Relaxed structures from a DFT study of ZrCp(NMe2)3 adsorbed on bare α-quartz SiO2(0001), closed by siloxane bridges

They can include metastable forms and reference structures, such as a clean host or a free molecule. Learned potentials proposed many of the starting structures, and made any amorphous part.

A slab (C11H37N3O77Si35Zr), relaxed in r2SCAN+rVV10 with the first 56 atoms held:
164
Lattice="12.8783 0 0 -6.4392 11.153 0 0 0 32" pbc="T T F"
O 4.898 0.035 5
H 0.004 0.703 5.009
O 0.299 1.628 5
H 8.283 2.296 5.009
O 8.578 3.221 5
H 3.683 3.89 5.009
O 3.978 4.815 5
H -0.916 5.483 5.009
O -0.621 6.408 5
H 7.363 7.076 5.009
O 7.658 8.001 5
H 2.764 8.669 5.009
O 3.058 9.595 5
H -1.836 10.263 5.009
H 6.634 0.006 5.192
H 2.035 1.599 5.192
H 10.314 3.192 5.192
H 5.714 4.786 5.192
H 1.115 6.379 5.192
H -3.485 7.972 5.192
H 4.794 9.565 5.192
O 7.541 0.274 5.441
O 2.942 1.867 5.441
O -1.658 3.46 5.441
O 6.621 5.053 5.441
O 2.022 6.647 5.441
O -2.578 8.24 5.441
O 5.701 9.833 5.441
Si 4.106 0.968 6.098
Si -0.493 2.562 6.098
Si 7.786 4.155 6.098
Si 3.187 5.748 6.098
Si -1.413 7.341 6.098
Si 6.866 8.935 6.098
Si 2.267 10.528 6.098
O 9.677 0.513 6.697
O 5.077 2.107 6.697
O 0.478 3.7 6.697
O 8.757 5.293 6.697
O 4.157 6.887 6.697
O -0.442 8.48 6.697
O -5.042 10.073 6.697
O -0.869 1.538 7.291
O 7.41 3.131 7.291
O 2.81 4.724 7.291
O -1.789 6.317 7.291
O 6.49 7.911 7.291
O 1.891 9.504 7.291
O -2.709 11.097 7.291
Si 10.744 0.739 7.89
Si 6.144 2.333 7.89
Si 1.545 3.926 7.89
Si -3.054 5.519 7.89
Si 5.224 7.113 7.89
Si 0.625 8.706 7.89
Si -3.974 10.299 7.89
O 6.542 0.879 8.453
O 1.943 2.474 8.461
O 10.229 4.069 8.459
O 5.623 5.66 8.456
O 1.027 7.255 8.46
O -3.569 8.847 8.451
O 4.703 10.439 8.456
O 10.154 1.577 9.134
O 5.55 3.166 9.133
O 0.956 4.762 9.134
O -3.646 6.354 9.132
O 4.638 7.948 9.136
O 0.026 9.538 9.13
O -4.563 11.133 9.135
Si 1.862 1.48 9.722
Si 10.143 3.077 9.722
Si 5.539 4.667 9.717
Si 0.944 6.261 9.72
Si -3.655 7.856 9.713
Si 4.624 9.449 9.719
Si 0.017 11.039 9.712
O 7.704 0.233 10.678
O 0.552 1.583 10.675
O 3.105 1.835 10.694
O 8.833 3.195 10.671
O -1.49 3.426 10.694
O 4.225 4.776 10.664
O 6.78 5.015 10.69
O -0.368 6.365 10.671
O 2.186 6.617 10.693
O 7.908 7.971 10.656
O -2.413 8.208 10.685
O 3.312 9.548 10.67
O 5.865 9.813 10.689
O -1.294 11.147 10.664
Si 7.838 0.315 12.291
Si 0.51 1.433 12.3
Si 3.234 1.914 12.309
Si 8.789 3.029 12.298
Si -1.367 3.504 12.31
Si 4.187 4.622 12.288
Si 6.913 5.093 12.305
Si -0.411 6.212 12.296
Si 2.312 6.69 12.308
Si 7.865 7.807 12.279
Si -2.288 8.286 12.3
Si 3.268 9.396 12.294
Si 5.991 9.88 12.305
Si -1.332 10.993 12.287
O 8.874 1.471 12.675
O 4.27 3.071 12.703
O -0.337 4.662 12.714
O 7.95 6.253 12.681
O 3.345 7.846 12.714
O -1.256 9.443 12.704
O -5.855 11.034 12.715
O 6.517 8.458 12.843
O 1.918 10.051 12.847
O 3.768 0.499 12.86
O 6.383 0.599 12.922
O -0.837 2.088 12.862
O 1.781 2.192 12.94
O 7.435 3.674 12.855
O 10.059 3.786 12.942
O 2.842 5.274 12.858
O 5.458 5.383 12.931
O -1.758 6.871 12.854
O 0.859 6.97 12.939
O -3.744 8.564 12.927
O 4.537 10.156 12.938
H -3.441 6.215 14.794
H 5.835 1.979 14.873
H 9.453 0.489 14.962
H 7.173 7.112 15.097
H 5.104 4.516 15.308
H 7.741 0.604 15.406
H 10.994 2.245 15.614
C 8.758 0.739 15.775
C 5.685 2.436 15.84
H 9.998 4.898 15.812
C 9.369 5.793 15.805
C 5.294 3.773 16.067
C 7.17 6.657 16.098
N 8.974 2.09 16.249
N 7.997 5.476 16.161
H 6.135 6.43 16.355
C 10.39 2.273 16.534
H -3.066 6.521 16.503
H 2.491 11.15 16.573
H 7.526 7.434 16.794
H 10.576 3.224 17.038
Zr 7.703 3.588 16.955
C 5.875 1.817 17.101
H 10.769 1.48 17.196
H 6.186 0.797 17.269
C 5.251 3.987 17.464
H 5.002 4.914 17.962
C 5.607 2.776 18.105
N 8.566 3.928 18.803
H 8.485 6.019 18.827
H 8.748 1.862 19.136
H 5.672 2.617 19.171
C 8.67 5.186 19.506
C 8.83 2.808 19.68
H 9.672 5.317 19.943
H 9.846 2.859 20.102
H 7.95 5.257 20.338
H 8.13 2.77 20.531

A slab (C11H37N3O77Si35Zr), relaxed in r2SCAN+rVV10 with the first 56 atoms held:
164
Lattice="12.8783 0 0 -6.4392 11.153 0 0 0 32" pbc="T T F"
O 4.898 0.035 5
H 0.004 0.703 5.009
O 0.299 1.628 5
H 8.283 2.296 5.009
O 8.578 3.221 5
H 3.683 3.89 5.009
O 3.978 4.815 5
H -0.916 5.483 5.009
O -0.621 6.408 5
H 7.363 7.076 5.009
O 7.658 8.001 5
H 2.764 8.669 5.009
O 3.058 9.595 5
H -1.836 10.263 5.009
H 6.634 0.006 5.192
H 2.035 1.599 5.192
H 10.314 3.192 5.192
H 5.714 4.786 5.192
H 1.115 6.379 5.192
H -3.485 7.972 5.192
H 4.794 9.565 5.192
O 7.541 0.274 5.441
O 2.942 1.867 5.441
O -1.658 3.46 5.441
O 6.621 5.053 5.441
O 2.022 6.647 5.441
O -2.578 8.24 5.441
O 5.701 9.833 5.441
Si 4.106 0.968 6.098
Si -0.493 2.562 6.098
Si 7.786 4.155 6.098
Si 3.187 5.748 6.098
Si -1.413 7.341 6.098
Si 6.866 8.935 6.098
Si 2.267 10.528 6.098
O 9.677 0.513 6.697
O 5.077 2.107 6.697
O 0.478 3.7 6.697
O 8.757 5.293 6.697
O 4.157 6.887 6.697
O -0.442 8.48 6.697
O -5.042 10.073 6.697
O -0.869 1.538 7.291
O 7.41 3.131 7.291
O 2.81 4.724 7.291
O -1.789 6.317 7.291
O 6.49 7.911 7.291
O 1.891 9.504 7.291
O -2.709 11.097 7.291
Si 10.744 0.739 7.89
Si 6.144 2.333 7.89
Si 1.545 3.926 7.89
Si -3.054 5.519 7.89
Si 5.224 7.113 7.89
Si 0.625 8.706 7.89
Si -3.974 10.299 7.89
O 6.547 0.882 8.46
O 1.95 2.474 8.451
O 10.222 4.066 8.457
O 5.622 5.659 8.453
O 1.023 7.254 8.461
O -3.57 8.849 8.46
O 4.705 10.439 8.456
O 10.158 1.574 9.136
O 5.546 3.166 9.131
O 0.957 4.761 9.136
O -3.643 6.357 9.134
O 4.63 7.946 9.133
O 0.036 9.543 9.134
O -4.566 11.135 9.133
Si 1.864 1.483 9.713
Si 10.143 3.075 9.719
Si 5.537 4.666 9.713
Si 0.943 6.26 9.723
Si -3.655 7.857 9.722
Si 4.62 9.446 9.717
Si 0.024 11.042 9.72
O 7.706 0.244 10.693
O 0.549 1.597 10.657
O 3.107 1.836 10.685
O 8.831 3.175 10.67
O -1.494 3.439 10.69
O 4.226 4.775 10.665
O 6.784 5.014 10.679
O -0.368 6.364 10.675
O 2.186 6.615 10.694
O 7.913 7.974 10.672
O -2.41 8.207 10.695
O 3.306 9.556 10.665
O 5.861 9.794 10.69
O -1.288 11.145 10.671
Si 7.832 0.318 12.308
Si 0.507 1.434 12.28
Si 3.233 1.914 12.3
Si 8.788 3.023 12.294
Si -1.367 3.507 12.305
Si 4.188 4.621 12.289
Si 6.918 5.095 12.292
Si -0.409 6.213 12.3
Si 2.315 6.694 12.309
Si 7.87 7.809 12.299
Si -2.286 8.284 12.31
Si 3.268 9.402 12.289
Si 5.994 9.873 12.305
Si -1.33 10.992 12.295
O 8.864 1.473 12.714
O 4.264 3.07 12.705
O -0.336 4.661 12.715
O 7.955 6.251 12.677
O 3.351 7.851 12.703
O -1.256 9.442 12.714
O -5.847 11.033 12.682
O -0.841 2.085 12.844
O 7.437 3.678 12.848
O 3.762 0.499 12.853
O 6.379 0.597 12.939
O 1.777 2.191 12.928
O 10.057 3.783 12.938
O 2.848 5.28 12.861
O 5.464 5.379 12.924
O -1.756 6.869 12.862
O 0.862 6.972 12.94
O 6.516 8.454 12.856
O -3.739 8.566 12.942
O 1.923 10.054 12.858
O 4.539 10.163 12.931
H -4.306 10.979 14.784
H 4.941 6.791 14.874
H 8.543 5.266 14.967
H -0.11 0.754 15.112
H 4.238 9.336 15.312
H 6.833 5.391 15.413
H -2.779 7.004 15.627
C 7.851 5.518 15.781
C 4.795 7.248 15.842
H -3.749 9.655 15.796
C -4.366 10.559 15.795
C -0.11 0.3 16.114
C 4.419 8.59 16.07
N -5.737 10.26 16.169
N 8.077 6.866 16.258
H 11.734 0.088 16.381
H 2.535 0.128 16.488
C -3.384 7.038 16.546
H 8.019 4.773 16.577
H 0.264 1.072 16.806
H -3.191 7.988 17.049
Zr 6.823 8.377 16.964
C 4.974 6.626 17.102
H -3.013 6.242 17.21
H 5.272 5.601 17.269
C 4.374 8.802 17.468
H 4.135 9.73 17.966
C 4.715 7.585 18.107
N 7.682 8.706 18.816
H -5.231 10.798 18.837
H 7.817 6.636 19.15
H 4.775 7.424 19.173
C -5.069 9.961 19.519
C 7.917 7.581 19.695
H -4.067 10.071 19.962
H -3.948 7.609 20.122
H -5.793 10.05 20.345
H 7.211 7.558 20.541

A slab (C11H37N3O77Si35Zr), relaxed in r2SCAN+rVV10 with the first 56 atoms held:
164
Lattice="12.8783 0 0 -6.4392 11.153 0 0 0 32" pbc="T T F"
O 4.898 0.035 5
H 0.004 0.703 5.009
O 0.299 1.628 5
H 8.283 2.296 5.009
O 8.578 3.221 5
H 3.683 3.89 5.009
O 3.978 4.815 5
H -0.916 5.483 5.009
O -0.621 6.408 5
H 7.363 7.076 5.009
O 7.658 8.001 5
H 2.764 8.669 5.009
O 3.058 9.595 5
H -1.836 10.263 5.009
H 6.634 0.006 5.192
H 2.035 1.599 5.192
H 10.314 3.192 5.192
H 5.714 4.786 5.192
H 1.115 6.379 5.192
H -3.485 7.972 5.192
H 4.794 9.565 5.192
O 7.541 0.274 5.441
O 2.942 1.867 5.441
O -1.658 3.46 5.441
O 6.621 5.053 5.441
O 2.022 6.647 5.441
O -2.578 8.24 5.441
O 5.701 9.833 5.441
Si 4.106 0.968 6.098
Si -0.493 2.562 6.098
Si 7.786 4.155 6.098
Si 3.187 5.748 6.098
Si -1.413 7.341 6.098
Si 6.866 8.935 6.098
Si 2.267 10.528 6.098
O 9.677 0.513 6.697
O 5.077 2.107 6.697
O 0.478 3.7 6.697
O 8.757 5.293 6.697
O 4.157 6.887 6.697
O -0.442 8.48 6.697
O -5.042 10.073 6.697
O -0.869 1.538 7.291
O 7.41 3.131 7.291
O 2.81 4.724 7.291
O -1.789 6.317 7.291
O 6.49 7.911 7.291
O 1.891 9.504 7.291
O -2.709 11.097 7.291
Si 10.744 0.739 7.89
Si 6.144 2.333 7.89
Si 1.545 3.926 7.89
Si -3.054 5.519 7.89
Si 5.224 7.113 7.89
Si 0.625 8.706 7.89
Si -3.974 10.299 7.89
O 6.55 0.882 8.456
O 1.947 2.471 8.45
O 10.225 4.067 8.456
O 5.622 5.66 8.458
O 1.02 7.254 8.463
O -3.576 8.844 8.45
O 4.701 10.439 8.458
O 10.161 1.576 9.136
O 5.551 3.167 9.133
O 0.957 4.76 9.136
O -3.65 6.351 9.132
O 4.633 7.947 9.134
O 0.032 9.543 9.131
O -4.561 11.132 9.136
Si 1.863 1.482 9.713
Si 10.144 3.077 9.72
Si 5.539 4.667 9.719
Si 0.941 6.259 9.724
Si -3.66 7.853 9.712
Si 4.619 9.447 9.72
Si 0.022 11.043 9.716
O 5.146 0.005 10.661
O 7.703 0.236 10.691
O 0.546 1.587 10.655
O 3.103 1.841 10.686
O 8.824 3.175 10.662
O -1.5 3.445 10.696
O 4.228 4.771 10.671
O 6.783 5.022 10.688
O -0.367 6.357 10.68
O 2.188 6.616 10.69
O 7.908 7.963 10.663
O -2.413 8.206 10.678
O 3.308 9.552 10.673
O 5.862 9.802 10.691
Si 7.828 0.315 12.306
Si 0.501 1.433 12.279
Si 3.226 1.914 12.301
Si 8.782 3.023 12.286
Si -1.375 3.51 12.314
Si 4.186 4.619 12.296
Si 6.91 5.098 12.303
Si -0.412 6.207 12.308
Si 2.314 6.691 12.305
Si 7.866 7.807 12.287
Si -2.283 8.283 12.291
Si 3.267 9.399 12.299
Si 5.991 9.878 12.306
Si -1.337 10.998 12.285
O 8.858 1.473 12.707
O 4.259 3.067 12.711
O -0.335 4.656 12.723
O 7.946 6.254 12.699
O 3.344 7.848 12.712
O -1.255 9.444 12.688
O -5.856 11.037 12.702
O 3.754 0.496 12.85
O -0.852 2.079 12.833
O -1.765 6.867 12.849
O 6.373 0.597 12.934
O 1.769 2.195 12.923
O 7.436 3.68 12.852
O 10.045 3.788 12.932
O 2.84 5.275 12.858
O 5.457 5.378 12.935
O 0.86 6.972 12.935
O 6.523 8.463 12.855
O -3.737 8.563 12.927
O 1.919 10.054 12.862
O 4.538 10.158 12.939
H -0.064 8.324 14.902
H 10.806 1.66 15.009
H -3.559 7.028 14.992
H 8.583 4.468 15.143
H 0.221 2.431 15.186
H -1.724 8.247 15.511
H 1.562 6.585 15.576
C -0.68 8.092 15.782
H 9.529 2.473 15.926
C -3.72 6.473 15.902
C 10.577 2.173 15.953
C 8.767 5.121 15.981
C -0.045 2.901 16.141
N -1.438 3.312 16.173
H 0.626 3.755 16.271
N -0.449 6.743 16.255
C 0.973 6.562 16.506
H -0.419 8.836 16.553
H 10.69 1.423 16.754
H 0.184 2.178 16.94
Zr -1.719 5.228 16.93
H 1.172 5.615 17.012
C -3.547 6.958 17.222
H 1.363 7.36 17.157
C 8.699 4.764 17.349
H -3.235 7.955 17.498
H 8.444 3.791 17.742
C 9.043 5.902 18.117
N -0.881 4.913 18.795
H -1.249 2.853 18.89
H -0.463 6.951 19.079
H 9.089 5.951 19.194
C -0.994 3.685 19.549
C -0.533 6.024 19.654
H -0.05 3.439 20.058
H 0.438 5.862 20.145
H -1.77 3.748 20.331
H -1.275 6.179 20.456

A slab (C11H37N3O77Si35Zr), relaxed in r2SCAN+rVV10 with the first 56 atoms held:
164
Lattice="12.8783 0 0 -6.4392 11.153 0 0 0 32" pbc="T T F"
O 4.898 0.035 5
H 0.004 0.703 5.009
O 0.299 1.628 5
H 8.283 2.296 5.009
O 8.578 3.221 5
H 3.683 3.89 5.009
O 3.978 4.815 5
H -0.916 5.483 5.009
O -0.621 6.408 5
H 7.363 7.076 5.009
O 7.658 8.001 5
H 2.764 8.669 5.009
O 3.058 9.595 5
H -1.836 10.263 5.009
H 6.634 0.006 5.192
H 2.035 1.599 5.192
H 10.314 3.192 5.192
H 5.714 4.786 5.192
H 1.115 6.379 5.192
H -3.485 7.972 5.192
H 4.794 9.565 5.192
O 7.541 0.274 5.441
O 2.942 1.867 5.441
O -1.658 3.46 5.441
O 6.621 5.053 5.441
O 2.022 6.647 5.441
O -2.578 8.24 5.441
O 5.701 9.833 5.441
Si 4.106 0.968 6.098
Si -0.493 2.562 6.098
Si 7.786 4.155 6.098
Si 3.187 5.748 6.098
Si -1.413 7.341 6.098
Si 6.866 8.935 6.098
Si 2.267 10.528 6.098
O 9.677 0.513 6.697
O 5.077 2.107 6.697
O 0.478 3.7 6.697
O 8.757 5.293 6.697
O 4.157 6.887 6.697
O -0.442 8.48 6.697
O -5.042 10.073 6.697
O -0.869 1.538 7.291
O 7.41 3.131 7.291
O 2.81 4.724 7.291
O -1.789 6.317 7.291
O 6.49 7.911 7.291
O 1.891 9.504 7.291
O -2.709 11.097 7.291
Si 10.744 0.739 7.89
Si 6.144 2.333 7.89
Si 1.545 3.926 7.89
Si -3.054 5.519 7.89
Si 5.224 7.113 7.89
Si 0.625 8.706 7.89
Si -3.974 10.299 7.89
O 6.545 0.88 8.457
O 1.943 2.474 8.46
O 10.221 4.066 8.455
O 5.621 5.66 8.457
O 1.032 7.255 8.453
O -3.579 8.845 8.456
O 4.706 10.442 8.463
O 10.143 1.572 9.129
O 5.555 3.167 9.135
O 0.958 4.763 9.134
O -3.647 6.353 9.134
O 4.637 7.949 9.135
O 0.034 9.54 9.134
O -4.561 11.134 9.136
Si 1.863 1.481 9.722
Si 10.132 3.071 9.714
Si 5.539 4.668 9.718
Si 0.947 6.265 9.716
Si -3.662 7.853 9.717
Si 4.623 9.447 9.724
Si 0.023 11.041 9.718
O 7.705 0.241 10.69
O 0.553 1.583 10.674
O 3.106 1.838 10.693
O 8.82 3.18 10.664
O -1.5 3.416 10.682
O 4.226 4.768 10.668
O 6.782 5.027 10.688
O -0.372 6.379 10.656
O 2.186 6.622 10.692
O 7.905 7.957 10.67
O -2.419 8.211 10.686
O 3.312 9.546 10.676
O 5.866 9.804 10.696
O -1.29 11.15 10.667
Si 7.833 0.32 12.305
Si 0.506 1.431 12.299
Si 3.232 1.911 12.308
Si 8.782 3.03 12.29
Si -1.372 3.499 12.296
Si 4.181 4.619 12.293
Si 6.907 5.1 12.303
Si -0.416 6.214 12.28
Si 2.307 6.691 12.31
Si 7.864 7.805 12.295
Si -2.291 8.282 12.3
Si 3.268 9.396 12.301
Si 5.991 9.877 12.311
Si -1.332 10.993 12.292
O 8.861 1.479 12.706
O 4.262 3.068 12.714
O -0.334 4.659 12.675
O 7.94 6.254 12.712
O 3.338 7.845 12.723
O -1.257 9.438 12.698
O -5.855 11.033 12.715
O 2.828 5.267 12.847
O -1.766 6.862 12.845
O 3.761 0.494 12.857
O 6.378 0.594 12.936
O -0.843 2.087 12.852
O 1.778 2.191 12.941
O 7.434 3.683 12.853
O 10.054 3.792 12.923
O 5.451 5.383 12.929
O 0.85 6.97 12.93
O 6.519 8.46 12.86
O -3.742 8.563 12.935
O 1.923 10.058 12.857
O 4.538 10.153 12.943
H 0.364 8.909 14.7
H 0.767 3.814 14.81
H -1.561 5.135 15.128
H 4.236 5.151 15.295
H -1.857 8.174 15.38
H 2.952 3.961 15.56
H 1.78 8.417 15.63
C 0.214 3.92 15.732
C 0.733 8.72 15.715
C -1.006 4.614 15.895
C 3.55 4.733 16.045
H 4.077 7.354 16.295
H 0.701 9.676 16.262
N -0.051 7.701 16.384
C -1.45 8.062 16.398
N 2.713 5.762 16.614
H 4.179 4.25 16.81
H -2.05 7.308 16.913
H -1.613 9.021 16.913
C 0.599 3.408 16.997
C 3.533 6.857 17.113
H 1.493 2.839 17.204
Zr 0.74 5.974 17.196
C -1.362 4.55 17.262
H 2.922 7.614 17.614
H -2.24 4.988 17.715
H 4.278 6.507 17.844
C -0.373 3.797 17.941
H -0.361 3.577 18.998
N 0.904 6.519 19.188
H -0.305 8.226 19.186
H 2.156 4.87 19.551
C 0.211 7.572 19.891
C 1.621 5.654 20.098
H 0.909 8.192 20.476
H -0.535 7.179 20.601
H 2.37 6.213 20.68
H 0.952 5.159 20.822
